Relaxed structures from a DFT study of an N dangling bond (backed by three Ga) near the interface of Si3N4 on the polar faces of GaN

They can include metastable forms and reference structures, such as a clean host or a free molecule. Learned potentials proposed many of the starting structures, and made any amorphous part.

A reaction's end (Ga75H23N146Si50), relaxed in r2SCAN:
294
Lattice="11.4786 0 0 -0.4415 11.4701 0 -0.2932 -0.2245 23.9293" pbc="T T T"
H 7.264 10.308 0.025
N 10.166 1.234 0.448
N 0.036 6.637 0.546
N 9.187 4.409 0.686
N 6.995 1.97 0.8
N 3.842 2.719 0.843
N 0.764 3.574 0.84
N 6.134 4.985 0.766
N 10.545 9.643 0.82
N 4.304 11.093 0.783
N 1.69 0.447 0.93
N 3.058 5.782 0.869
N 8.308 7.36 0.93
N 5.267 8.084 0.898
N 2.166 8.867 0.861
N 7.423 10.409 1.016
Ga 8.74 2.502 1.252
Ga 9.235 10.98 1.332
Ga 6.532 0.276 1.448
Ga 0.397 1.699 1.383
Ga 5.696 3.177 1.411
Ga 10.953 4.883 1.421
Ga 4.755 6.266 1.417
Ga 1.786 7.035 1.375
Ga 10.136 7.844 1.359
Ga 0.842 10.183 1.447
Ga 3.391 0.913 1.479
Ga 2.586 4.091 1.469
Ga 7.848 5.565 1.46
Ga 3.921 9.344 1.503
Ga 7.002 8.619 1.562
N 8.798 2.509 3.272
N 10.969 4.839 3.342
N 10.108 7.851 3.32
N 9.222 10.944 3.31
N 6.536 0.2 3.403
N 3.484 0.955 3.424
N 0.352 1.753 3.356
N 5.657 3.266 3.371
N 2.572 4.006 3.412
N 7.877 5.554 3.381
N 4.817 6.321 3.387
N 1.695 7.094 3.36
N 3.913 9.369 3.422
N 0.817 10.127 3.401
N 7.005 8.617 3.466
Ga 1.685 0.463 3.999
Ga 10.09 1.244 4.004
Ga 7.014 2 3.962
Ga 3.906 2.743 4.037
Ga 0.805 3.519 4.008
Ga 9.213 4.272 3.984
Ga 6.105 5.034 4.022
Ga 3.027 5.811 3.988
Ga -0.05 6.607 4.024
Ga 8.353 7.338 4.021
Ga 2.128 8.862 4.038
Ga 10.527 9.65 3.993
Ga 7.457 10.432 4.012
Ga 5.233 8.087 4.062
Ga 4.35 11.161 4.067
N 7.009 1.991 5.933
N 9.217 4.278 5.936
N 10.528 9.651 5.949
N 1.689 0.463 5.971
N 10.093 1.228 5.966
N 3.904 2.748 5.986
N 0.811 3.516 5.962
N 6.117 5.036 5.964
N 3.024 5.809 5.952
N -0.065 6.586 5.969
N 8.345 7.348 5.961
N 5.229 8.098 5.995
N 2.133 8.878 5.982
N 7.455 10.418 5.963
N 4.346 11.163 6.008
Ga 6.562 0.213 6.605
Ga 3.448 0.97 6.628
Ga 0.381 1.736 6.631
Ga 8.763 2.497 6.591
Ga 5.676 3.247 6.596
Ga 2.579 4.028 6.607
Ga 10.98 4.792 6.596
Ga 7.886 5.556 6.566
Ga 4.786 6.302 6.603
Ga 1.714 7.087 6.601
Ga 10.104 7.88 6.608
Ga 7.006 8.628 6.581
Ga 3.898 9.374 6.62
Ga 0.81 10.156 6.627
Ga 9.216 10.915 6.618
N 8.759 2.499 8.542
N 5.668 3.239 8.546
N 10.993 4.793 8.547
N 7.881 5.568 8.502
N 4.79 6.29 8.549
N 1.719 7.09 8.54
N 6.998 8.63 8.523
N 6.549 0.197 8.565
N 3.447 0.97 8.582
N 0.39 1.731 8.603
N 2.578 4.021 8.564
N 10.111 7.907 8.556
N 3.894 9.359 8.557
N 0.818 10.152 8.598
N 9.216 10.912 8.576
Ga 9.206 4.303 9.13
Ga -0.053 6.603 9.142
Ga 8.336 7.356 9.123
Ga 5.236 8.084 9.143
Ga 10.087 1.23 9.2
Ga 6.994 1.981 9.192
Ga 3.899 2.753 9.221
Ga 0.835 3.516 9.247
Ga 6.13 5.019 9.159
Ga 3.015 5.802 9.203
Ga 2.135 8.861 9.226
Ga 7.445 10.399 9.192
Ga 4.319 11.144 9.18
Ga 1.708 0.446 9.29
Ga 10.547 9.682 9.289
N 8.346 7.377 11.037
N 10.065 1.243 11.139
N 9.199 4.34 11.052
N 6.142 4.985 11.108
N 3.006 5.802 11.147
N -0.059 6.635 11.06
N 5.246 8.047 11.078
N 4.277 11.095 11.115
N 6.993 1.961 11.159
N 3.897 2.758 11.175
N 0.829 3.528 11.243
N 2.147 8.833 11.181
N 7.431 10.394 11.158
N 1.719 0.43 11.273
N 10.556 9.744 11.321
Ga 6.477 0.155 11.716
Ga 8.774 2.564 11.697
Ga 10.961 4.867 11.654
Ga 7.872 5.622 11.714
Ga 4.798 6.251 11.705
Ga 10.093 7.898 11.733
Ga 6.999 8.587 11.703
Ga 5.669 3.219 11.777
Ga 1.676 7.051 11.817
Ga 3.933 9.283 11.752
Ga 3.492 0.966 11.867
Ga 0.351 1.713 11.857
Ga 2.604 4.053 11.926
Ga 9.127 11 11.872
Ga 0.931 10.104 12.012
H 3.776 1.122 13.448
H 0.203 1.522 13.394
N 6.102 -0.015 13.546
N 8.944 2.947 13.548
N 10.792 5.194 13.584
N 8.08 5.77 13.629
N 5.013 6.097 13.6
N 9.996 7.814 13.629
N 6.982 8.277 13.59
N 1.402 7.121 13.739
N 4.06 8.675 13.741
N 2.951 4.271 13.8
N 9.026 -0.012 13.931
N 5.58 3.13 13.864
H -0.016 4.529 14.002
N 1.573 9.809 13.956
H 6.551 3.379 14.088
Si 9.148 4.568 14.08
Si 8.398 7.412 14.144
H 4.264 9.612 14.124
Si 5.495 7.604 14.192
Si -0.218 6.829 14.261
Si 4.557 4.643 14.356
H 0.447 2.656 14.45
Si 2.385 8.329 14.479
H 9.325 10.962 14.481
Si 5.594 1.32 14.57
Si 6.96 11.165 14.616
Si 8.833 1.709 14.707
N 0.551 3.394 15.152
Si 0.898 10.593 15.246
N 7.254 1.365 15.274
Si 2.175 3.899 15.267
N 1.524 0.8 15.499
N 9.201 4.321 15.747
N 10.673 10.64 15.662
N 3.368 2.731 15.847
N 8.461 7.841 15.85
N 4.655 0.45 15.9
N 10.095 1.831 15.902
N 5.693 7.639 15.903
N 6.591 10.164 15.924
N -0.389 6.773 16.009
N 4.711 4.824 16.086
Si 10.612 3.453 16.172
N 2.805 8.031 16.167
Si -0.103 0.799 16.27
Si 3.02 1.169 16.278
H 9.039 5.109 16.36
N 1.955 5.247 16.398
Si 7.037 8.576 16.439
Si 9.799 7.565 16.884
Si 4.377 7.917 16.899
N 1.287 10.018 16.89
Si 5.271 10.856 16.913
Si 4.54 3.333 16.98
H 6.422 2.051 17.06
Si 3.45 5.384 17.203
Si 0.501 5.743 17.151
Si -0.367 10.189 17.285
N 4.249 9.569 17.522
N 11.074 4.2 17.613
Si 2.512 9.157 17.592
N 5.698 2.353 17.718
H 6.81 6.032 17.838
N 2.591 1.345 17.926
N 10.286 8.903 17.905
N -0.149 0.309 17.988
N 9.396 6.423 18.085
N 4.069 6.687 18.1
N 6.851 0.112 18.166
N 3.499 3.992 18.198
N 7.084 8.756 18.151
H 2.041 0.605 18.337
N 0.603 6.743 18.584
H 8.744 2.13 18.65
Si 7.927 5.979 18.794
Si 2.673 2.722 18.937
Si 7.366 10.352 18.874
Si 5.916 1.267 19.149
N 9.645 2.195 19.118
Si 10.064 3.876 19.052
N 8.357 4.416 19.338
N 2.132 8.832 19.323
Si 10.363 0.672 19.407
Si 10.566 6.503 19.369
N 8.973 10.662 19.485
Si 10.095 9.279 19.598
Si 6.504 8.115 19.719
Si 4.28 6.269 19.825
Si 1.609 7.262 19.933
N 4.983 -0.068 19.951
N 1.299 3.021 19.967
N 3.812 2.293 20.125
N 10.93 4.97 20.075
N 5.429 4.893 20.17
N 7.501 6.851 20.247
N 2.565 5.853 20.271
N 9.897 7.767 20.309
N 4.899 7.913 20.273
N 6.641 9.746 20.316
N 6.402 2.466 20.37
Si 7.117 4.029 20.439
N 2.146 0.314 20.505
N -0.022 9.896 20.467
Si 1.126 4.648 20.613
Si 1.724 10.057 20.553
Si 3.778 0.73 20.798
Si 4.897 3.359 20.757
Si 4.784 9.729 20.801
H -0.391 10.686 21.011
N 10.989 0.923 21.131
Si 1.129 1.589 21.051
Si 8.697 7.368 21.468
H 0.137 8.217 21.491
N 0.702 7.371 21.554
N 3.147 9.873 21.658
Si 7.263 10.087 21.916
N 8.367 0.279 22.147
N 7.366 4.297 22.177
N 0.777 4.827 22.324
N 8.208 8.74 22.322
N 4.519 3.63 22.417
N 9.552 6.025 22.362
N 5.534 10.141 22.406
H 7.565 0.822 22.489
N 4.074 0.93 22.477
Si 9.807 1.253 22.497
N 1.67 2.286 22.544
N 10.123 3.029 22.521
H 5.495 6.117 22.564
Si -0.158 6.238 22.651
H 0.547 10.109 22.684
Si 8.972 4.394 22.838
Si 5.788 4.72 22.945
Si 0.381 3.349 23.046
Si 4.055 10.819 22.958
Si 3.429 2.4 23.05
H 0.734 10.714 23.097
H 10.209 9.412 23.728
H 7.965 7.292 23.848
H 5.01 7.917 23.808
H 1.912 8.657 23.768

A reaction's end (Ga75H23N146Si50), relaxed in r2SCAN:
294
Lattice="11.4786 0 0 -0.4415 11.4701 0 -0.2932 -0.2245 23.9293" pbc="T T T"
H 7.247 10.407 0.038
N 0.042 6.625 0.54
N 10.063 1.296 0.676
N 9.19 4.399 0.706
N 6.97 1.974 0.835
N 3.829 2.713 0.831
N 0.785 3.557 0.839
N 6.136 4.975 0.77
N 10.525 9.657 0.828
N 4.295 11.092 0.784
N 1.665 0.448 0.909
N 3.061 5.778 0.871
N 8.309 7.343 0.936
N 5.257 8.079 0.895
N 2.151 8.868 0.857
N 7.422 10.405 1.032
Ga 8.71 2.497 1.334
Ga 0.359 1.687 1.418
Ga 5.671 3.171 1.427
Ga 10.963 4.85 1.424
Ga 4.755 6.258 1.42
Ga 1.79 7.031 1.376
Ga 10.157 7.831 1.36
Ga 9.223 11.024 1.413
Ga 6.519 0.282 1.477
Ga 3.362 0.913 1.474
Ga 2.581 4.084 1.47
Ga 7.851 5.538 1.486
Ga 3.911 9.342 1.503
Ga 0.843 10.2 1.457
Ga 6.99 8.614 1.555
N 8.771 2.519 3.345
N 10.968 4.832 3.348
N 10.109 7.85 3.314
N 6.531 0.197 3.426
N 3.477 0.953 3.425
N 0.354 1.75 3.393
N 5.644 3.267 3.388
N 2.571 4.006 3.416
N 7.876 5.55 3.4
N 4.818 6.319 3.389
N 1.695 7.092 3.36
N 3.911 9.366 3.421
N 0.817 10.126 3.411
N 9.215 10.931 3.368
N 7.005 8.613 3.459
Ga 1.684 0.462 4.017
Ga 10.083 1.249 4.03
Ga 6.998 2.002 3.995
Ga 3.897 2.74 4.048
Ga 0.807 3.517 4.022
Ga 9.213 4.274 4.015
Ga 6.101 5.032 4.035
Ga 3.028 5.807 3.99
Ga -0.049 6.6 4.024
Ga 8.353 7.338 4.024
Ga 2.128 8.86 4.042
Ga 10.531 9.645 4.011
Ga 7.449 10.425 4.036
Ga 5.233 8.084 4.063
Ga 4.341 11.16 4.074
N 1.694 0.461 5.986
N 10.096 1.228 5.99
N 7.004 1.989 5.96
N 3.904 2.746 5.995
N 0.816 3.518 5.975
N 9.223 4.284 5.961
N 6.12 5.036 5.975
N 3.029 5.808 5.955
N -0.06 6.586 5.97
N 8.35 7.349 5.963
N 5.234 8.098 5.996
N 2.138 8.876 5.986
N 10.535 9.646 5.963
N 7.454 10.415 5.982
N 4.345 11.161 6.015
Ga 6.561 0.21 6.618
Ga 3.451 0.968 6.639
Ga 0.386 1.737 6.642
Ga 8.765 2.498 6.603
Ga 5.674 3.248 6.609
Ga 2.583 4.029 6.615
Ga 10.988 4.794 6.609
Ga 7.889 5.56 6.576
Ga 4.79 6.304 6.608
Ga 1.719 7.086 6.602
Ga 10.109 7.877 6.616
Ga 7.01 8.625 6.59
Ga 3.903 9.372 6.623
Ga 0.817 10.153 6.638
Ga 9.22 10.913 6.627
N 7.89 5.571 8.51
N 1.728 7.09 8.541
N 7.009 8.628 8.53
N 6.556 0.195 8.575
N 3.457 0.97 8.591
N 0.401 1.732 8.613
N 8.768 2.502 8.553
N 5.675 3.242 8.556
N 2.589 4.023 8.57
N 11.005 4.795 8.557
N 4.799 6.293 8.553
N 10.12 7.906 8.562
N 3.905 9.359 8.56
N 0.83 10.151 8.606
N 9.225 10.911 8.584
Ga 9.216 4.307 9.134
Ga -0.041 6.604 9.148
Ga 8.347 7.357 9.131
Ga 5.247 8.086 9.147
Ga 10.097 1.231 9.203
Ga 7.002 1.982 9.195
Ga 3.908 2.754 9.227
Ga 6.14 5.022 9.163
Ga 3.026 5.804 9.204
Ga 2.148 8.86 9.227
Ga 7.455 10.399 9.196
Ga 4.328 11.143 9.187
Ga 1.719 0.446 9.296
Ga 0.846 3.518 9.253
Ga 10.558 9.682 9.293
N 8.363 7.38 11.044
N 10.079 1.247 11.14
N 9.214 4.348 11.055
N 6.159 4.987 11.111
N 3.024 5.805 11.146
N -0.041 6.638 11.065
N 5.266 8.052 11.08
N 4.292 11.095 11.122
N 7.007 1.961 11.159
N 3.912 2.759 11.178
N 0.846 3.531 11.249
N 2.166 8.831 11.179
N 7.447 10.396 11.159
N 1.734 0.432 11.279
N 10.572 9.746 11.322
Ga 6.494 0.156 11.715
Ga 8.787 2.57 11.69
Ga 10.977 4.871 11.655
Ga 7.887 5.627 11.721
Ga 4.816 6.257 11.702
Ga 10.111 7.901 11.735
Ga 7.018 8.592 11.706
Ga 5.685 3.219 11.774
Ga 1.695 7.051 11.817
Ga 3.95 9.284 11.754
Ga 3.508 0.967 11.874
Ga 0.365 1.716 11.859
Ga 2.624 4.056 11.925
Ga 9.144 11.003 11.871
Ga 0.951 10.102 12.006
H 0.208 1.532 13.394
N 6.128 -0.013 13.546
H 3.801 1.126 13.451
N 8.951 2.959 13.538
N 10.814 5.199 13.587
N 8.104 5.78 13.638
N 5.047 6.106 13.592
N 10.024 7.82 13.632
N 7.014 8.29 13.596
N 1.43 7.115 13.741
N 4.091 8.673 13.742
N 2.99 4.282 13.793
N 9.049 -0.011 13.918
N 5.615 3.134 13.857
N 1.621 9.801 13.934
H 0.01 4.536 14
H 6.59 3.38 14.07
Si 9.169 4.573 14.08
Si 8.428 7.422 14.149
H 4.289 9.612 14.123
Si 5.528 7.611 14.191
Si 4.598 4.651 14.341
Si -0.192 6.834 14.262
H 0.492 2.676 14.432
Si 2.418 8.322 14.475
H 9.356 10.965 14.463
Si 5.628 1.325 14.566
Si 6.988 11.167 14.613
Si 8.86 1.712 14.686
N 0.597 3.404 15.145
Si 0.948 10.591 15.217
N 7.287 1.368 15.27
Si 2.22 3.91 15.261
N 1.574 0.8 15.453
N 10.718 10.631 15.606
N 9.23 4.318 15.747
N 10.143 1.837 15.85
N 3.418 2.744 15.835
N 4.689 0.457 15.895
N 5.722 7.649 15.902
N 8.496 7.856 15.857
N 6.622 10.173 15.929
N -0.354 6.787 16.011
N 4.764 4.84 16.068
Si -0.06 0.798 16.203
Si 10.652 3.457 16.157
N 2.833 8.031 16.167
Si 3.057 1.18 16.252
H 9.085 5.116 16.352
N 2.003 5.254 16.397
Si 7.065 8.586 16.437
Si 9.838 7.583 16.89
Si 4.404 7.93 16.898
N 1.317 10.024 16.866
Si 5.298 10.865 16.915
Si 4.604 3.346 16.955
H 6.481 2.047 17.058
Si 0.546 5.753 17.142
Si 3.506 5.396 17.187
Si -0.342 10.2 17.242
N 4.27 9.578 17.522
N -0.367 4.226 17.59
Si 2.533 9.169 17.589
N 5.755 2.367 17.705
H 6.827 6.055 17.84
N -0.118 0.323 17.906
N 2.614 1.363 17.892
N 10.337 8.921 17.915
N 9.422 6.442 18.09
N 4.112 6.697 18.099
N 6.857 0.114 18.176
N 3.58 4.01 18.183
N 7.103 8.765 18.152
H 2.054 0.634 18.306
H 8.754 2.188 18.382
N 0.641 6.748 18.583
Si 7.949 5.992 18.787
N 9.612 2.227 18.925
Si 2.759 2.735 18.901
Si 7.402 10.369 18.871
Si 10.078 3.891 19.008
Si 5.911 1.282 19.154
Si 10.38 0.747 19.29
N 8.386 4.446 19.348
N 2.133 8.856 19.33
Si 10.607 6.503 19.363
N 9.01 10.698 19.441
Si 10.139 9.324 19.614
Si 6.52 8.133 19.704
Si 4.309 6.263 19.821
N 1.434 3.075 19.94
Si 1.64 7.274 19.936
N 5.014 -0.114 19.964
N 3.946 2.243 20.03
N 10.963 4.958 20.059
N 5.469 4.891 20.176
N 7.513 6.867 20.249
N 2.603 5.873 20.273
N 9.93 7.783 20.306
N 4.922 7.921 20.275
N 6.703 9.738 20.329
N 6.46 2.453 20.381
Si 7.163 4.014 20.446
N 2.189 0.325 20.465
Si 1.176 4.658 20.605
N -0.022 9.92 20.59
Si 1.725 10.076 20.57
Si 3.813 0.716 20.781
Si 4.947 3.348 20.754
Si 4.768 9.711 20.805
N 11.03 1.06 20.859
Si 1.15 1.621 20.953
H -0.36 10.82 20.976
Si 8.745 7.272 21.413
H 0.185 8.225 21.526
N 0.724 7.359 21.556
N 3.135 9.86 21.685
Si 7.215 10.162 21.913
N 8.423 0.226 22.221
N 7.397 4.274 22.187
N 0.797 4.805 22.316
N 8.197 8.722 22.299
N 4.524 3.618 22.401
N 9.57 5.99 22.353
N 5.525 10.134 22.405
N 4.095 0.932 22.46
H 7.66 0.87 22.453
N 1.684 2.269 22.495
Si 9.989 1.044 22.59
N 10.18 2.934 22.575
H 5.532 6.097 22.564
Si -0.127 6.215 22.649
H 10.977 -0.015 22.919
Si 9.006 4.298 22.861
Si 5.807 4.695 22.948
Si 3.42 2.388 23.037
Si 0.399 3.312 23.038
Si 4.039 10.822 22.965
H 8.71 8.838 23.164
H 4.991 7.906 23.804
H 1.904 8.661 23.764
H 10.356 9.559 23.751
H 7.928 7.109 23.853

A reaction's end (Ga75H23N146Si50), relaxed in r2SCAN:
294
Lattice="11.4786 0 0 -0.4415 11.4701 0 -0.2932 -0.2245 23.9293" pbc="T T T"
H 7.263 10.31 0.024
N 10.167 1.235 0.448
N 0.036 6.638 0.545
N 9.188 4.41 0.686
N 6.996 1.971 0.799
N 3.843 2.72 0.842
N 0.764 3.575 0.839
N 6.134 4.986 0.765
N 10.545 9.644 0.819
N 4.304 11.094 0.782
N 1.69 0.449 0.928
N 3.059 5.783 0.868
N 8.308 7.362 0.929
N 5.267 8.085 0.898
N 2.166 8.868 0.86
N 7.424 10.41 1.016
Ga 8.741 2.504 1.252
Ga 9.236 10.981 1.331
Ga 6.533 0.277 1.448
Ga 0.397 1.699 1.382
Ga 5.696 3.178 1.411
Ga 10.953 4.884 1.421
Ga 4.755 6.267 1.416
Ga 1.786 7.035 1.374
Ga 10.137 7.845 1.357
Ga 0.842 10.184 1.445
Ga 3.391 0.914 1.478
Ga 2.586 4.092 1.468
Ga 7.849 5.566 1.46
Ga 3.922 9.345 1.502
Ga 7.002 8.62 1.561
N 8.798 2.51 3.271
N 10.97 4.84 3.342
N 10.108 7.852 3.319
N 9.223 10.945 3.309
N 6.536 0.202 3.402
N 3.484 0.956 3.424
N 0.353 1.754 3.356
N 5.657 3.267 3.371
N 2.573 4.007 3.411
N 7.878 5.555 3.38
N 4.818 6.322 3.386
N 1.695 7.095 3.36
N 3.914 9.37 3.421
N 0.817 10.128 3.399
N 7.005 8.618 3.465
Ga 1.685 0.463 3.998
Ga 10.09 1.245 4.004
Ga 7.014 2.001 3.962
Ga 3.906 2.743 4.037
Ga 0.805 3.52 4.007
Ga 9.213 4.273 3.984
Ga 6.105 5.035 4.022
Ga 3.028 5.811 3.988
Ga -0.05 6.608 4.023
Ga 8.353 7.339 4.02
Ga 2.129 8.863 4.037
Ga 10.528 9.651 3.992
Ga 7.458 10.433 4.011
Ga 5.233 8.088 4.062
Ga 4.351 11.162 4.067
N 7.009 1.991 5.933
N 9.217 4.279 5.935
N 10.529 9.652 5.948
N 1.69 0.464 5.97
N 10.094 1.228 5.965
N 3.904 2.749 5.985
N 0.812 3.517 5.961
N 6.117 5.037 5.963
N 3.024 5.809 5.951
N -0.064 6.587 5.968
N 8.345 7.348 5.96
N 5.229 8.099 5.995
N 2.133 8.879 5.981
N 7.455 10.418 5.963
N 4.346 11.163 6.008
Ga 6.563 0.213 6.604
Ga 3.448 0.971 6.628
Ga 0.381 1.737 6.63
Ga 8.764 2.498 6.59
Ga 5.676 3.248 6.596
Ga 2.579 4.029 6.606
Ga 10.981 4.793 6.596
Ga 7.886 5.557 6.566
Ga 4.786 6.303 6.603
Ga 1.714 7.088 6.6
Ga 10.104 7.881 6.607
Ga 7.006 8.629 6.58
Ga 3.898 9.374 6.619
Ga 0.811 10.157 6.626
Ga 9.216 10.916 6.617
N 8.76 2.5 8.542
N 5.669 3.24 8.546
N 10.994 4.793 8.546
N 7.881 5.568 8.502
N 4.79 6.291 8.548
N 1.719 7.091 8.54
N 6.998 8.63 8.523
N 6.549 0.198 8.564
N 3.447 0.971 8.582
N 0.39 1.731 8.602
N 2.579 4.022 8.563
N 10.111 7.907 8.555
N 3.894 9.36 8.556
N 0.819 10.152 8.597
N 9.216 10.912 8.576
Ga 9.206 4.304 9.13
Ga -0.052 6.604 9.142
Ga 8.336 7.357 9.123
Ga 5.236 8.085 9.143
Ga 10.088 1.231 9.199
Ga 6.994 1.982 9.192
Ga 3.899 2.754 9.22
Ga 0.835 3.517 9.246
Ga 6.13 5.02 9.158
Ga 3.015 5.803 9.202
Ga 2.135 8.862 9.225
Ga 7.445 10.4 9.191
Ga 4.32 11.144 9.179
Ga 1.709 0.446 9.289
Ga 10.548 9.683 9.288
N 8.346 7.378 11.036
N 10.065 1.244 11.138
N 9.199 4.341 11.052
N 6.143 4.986 11.108
N 3.007 5.803 11.146
N -0.058 6.636 11.06
N 5.247 8.048 11.077
N 4.278 11.095 11.114
N 6.994 1.962 11.158
N 3.898 2.759 11.175
N 0.829 3.528 11.242
N 2.147 8.834 11.181
N 7.431 10.395 11.158
N 1.72 0.43 11.271
N 10.556 9.744 11.32
Ga 6.478 0.156 11.716
Ga 8.774 2.565 11.697
Ga 10.961 4.868 11.653
Ga 7.872 5.623 11.714
Ga 4.798 6.252 11.705
Ga 10.093 7.899 11.732
Ga 6.999 8.588 11.702
Ga 5.67 3.219 11.777
Ga 1.677 7.051 11.816
Ga 3.933 9.283 11.751
Ga 3.492 0.966 11.867
Ga 0.352 1.713 11.856
Ga 2.605 4.054 11.926
Ga 9.128 11.001 11.871
Ga 0.931 10.105 12.011
H 3.773 1.123 13.448
H 0.206 1.522 13.393
N 6.103 -0.013 13.546
N 8.944 2.948 13.548
N 10.793 5.195 13.583
N 8.08 5.77 13.629
N 5.013 6.097 13.6
N 9.996 7.815 13.628
N 6.983 8.278 13.589
N 1.402 7.122 13.738
N 4.06 8.676 13.741
N 2.953 4.271 13.799
N 9.027 -0.012 13.93
N 5.581 3.131 13.864
H -0.015 4.531 14.002
N 1.573 9.81 13.955
H 6.553 3.379 14.087
Si 9.149 4.568 14.08
Si 8.398 7.413 14.143
H 4.265 9.613 14.124
Si 5.496 7.605 14.192
Si -0.218 6.83 14.261
H 0.447 2.658 14.448
Si 4.559 4.644 14.355
Si 2.386 8.329 14.478
H 9.326 10.962 14.479
Si 5.596 1.32 14.57
Si 6.961 11.166 14.615
Si 8.834 1.709 14.706
N 0.552 3.395 15.151
Si 0.898 10.594 15.246
N 7.255 1.366 15.275
Si 2.176 3.899 15.267
N 1.525 0.8 15.5
N 9.202 4.322 15.747
N 10.673 10.641 15.662
N 3.37 2.732 15.847
N 8.462 7.841 15.849
N 4.656 0.45 15.9
N 10.097 1.831 15.901
N 5.693 7.639 15.902
N 6.592 10.164 15.924
N -0.388 6.774 16.008
N 4.712 4.825 16.086
Si 10.613 3.454 16.171
N 2.806 8.031 16.166
Si -0.102 0.8 16.27
Si 3.022 1.17 16.278
H 9.04 5.11 16.36
N 1.956 5.247 16.397
Si 7.038 8.577 16.438
Si 9.8 7.566 16.883
Si 4.377 7.918 16.899
N 1.287 10.018 16.89
Si 5.272 10.856 16.913
Si 4.541 3.334 16.979
H 6.424 2.052 17.061
Si 0.502 5.744 17.15
Si 3.451 5.385 17.202
Si -0.367 10.19 17.285
N 4.25 9.569 17.522
N 11.075 4.201 17.612
Si 2.513 9.158 17.592
N 5.699 2.354 17.718
H 6.811 6.033 17.838
N 2.592 1.344 17.926
N 10.286 8.904 17.904
N -0.148 0.31 17.987
N 9.397 6.423 18.084
N 4.069 6.688 18.1
N 6.852 0.112 18.166
N 3.5 3.993 18.198
N 7.085 8.756 18.15
H 2.041 0.605 18.335
N 0.604 6.744 18.583
H 8.743 2.132 18.653
Si 7.928 5.98 18.794
Si 2.674 2.722 18.937
Si 7.367 10.352 18.874
Si 5.918 1.268 19.148
N 9.646 2.196 19.117
Si 10.065 3.877 19.051
N 8.358 4.416 19.338
N 2.134 8.833 19.323
Si 10.364 0.673 19.407
Si 10.567 6.503 19.368
N 8.973 10.663 19.484
Si 10.096 9.28 19.597
Si 6.505 8.115 19.718
Si 4.28 6.269 19.824
Si 1.61 7.263 19.932
N 4.984 -0.068 19.95
N 1.299 3.021 19.966
N 3.812 2.294 20.125
N 10.931 4.97 20.074
N 5.43 4.894 20.169
N 7.502 6.851 20.247
N 2.566 5.854 20.271
N 9.898 7.768 20.308
N 4.899 7.913 20.273
N 6.642 9.746 20.316
N 6.403 2.466 20.369
Si 7.118 4.03 20.439
N 2.147 0.314 20.505
N -0.021 9.897 20.466
Si 1.127 4.648 20.612
Si 1.724 10.057 20.553
Si 3.779 0.731 20.797
Si 4.898 3.36 20.757
Si 4.785 9.73 20.8
H -0.391 10.686 21.011
N 10.989 0.924 21.13
Si 1.13 1.59 21.051
Si 8.698 7.368 21.467
H 0.139 8.219 21.491
N 0.703 7.372 21.554
N 3.149 9.873 21.658
Si 7.264 10.087 21.916
N 8.368 0.279 22.148
N 7.367 4.298 22.177
N 0.778 4.828 22.323
N 8.209 8.74 22.322
N 4.52 3.63 22.416
N 9.552 6.025 22.362
N 5.535 10.141 22.405
H 7.566 0.819 22.495
N 4.074 0.931 22.477
Si 9.808 1.253 22.496
N 1.671 2.287 22.543
N 10.124 3.03 22.52
H 5.495 6.118 22.563
Si -0.158 6.239 22.65
H 0.553 10.102 22.685
Si 8.973 4.395 22.837
Si 5.788 4.721 22.944
Si 3.43 2.4 23.05
Si 0.382 3.349 23.045
Si 4.056 10.82 22.958
H 0.735 10.712 23.093
H 10.208 9.412 23.727
H 7.964 7.294 23.847
H 5.011 7.918 23.807
H 1.913 8.656 23.767
